Relaxed crystal structures

Bi4Sb2Se9 (P-3m1), relaxed in r2SCAN+rVV10:
{"group": "P-3m1", "cell": {"a": 4.106, "c": 29.173}, "sites": [["Se", "1a", 0, 0, 0], ["Sb", "2d", "1/3", "2/3", 0.0633], ["Se", "2d", "1/3", "2/3", 0.8849], ["Se", "2c", 0, 0, 0.2103], ["Bi", "2d", "1/3", "2/3", 0.2643], ["Se", "2d", "1/3", "2/3", 0.6689], ["Bi", "2c", 0, 0, 0.3979], ["Se", "2d", "1/3", "2/3", 0.4518]]}

YBi3S6 (P21/m), relaxed in r2SCAN+rVV10:
{"group": "P2_1/m", "cell": {"a": 11.54, "b": 3.937, "c": 11.412, "beta": 104.89}, "sites": [["Y", "2e", 0.1848, 0.25, 0.0367], ["Bi", "2e", 0.334, 0.25, 0.4236], ["Bi", "2e", 0.589, 0.25, 0.1548], ["Bi", "2e", 0.9865, 0.25, 0.6936], ["S", "2e", 0.1174, 0.25, 0.4669], ["S", "2e", 0.254, 0.25, 0.8075], ["S", "2e", 0.5951, 0.25, 0.4167], ["S", "2e", 0.6198, 0.25, 0.9331], ["S", "2e", 0.7897, 0.25, 0.7707], ["S", "2e", 0.9598, 0.25, 0.1046]]}

BiCoS (P213), relaxed in r2SCAN+rVV10:
{"group": "P2_13", "cell": {"a": 5.93}, "sites": [["Bi", "4a", 0.3655, 0.3655, 0.3655], ["Co", "4a", 0.0271, 0.0271, 0.0271], ["S", "4a", 0.623, 0.623, 0.623]]}
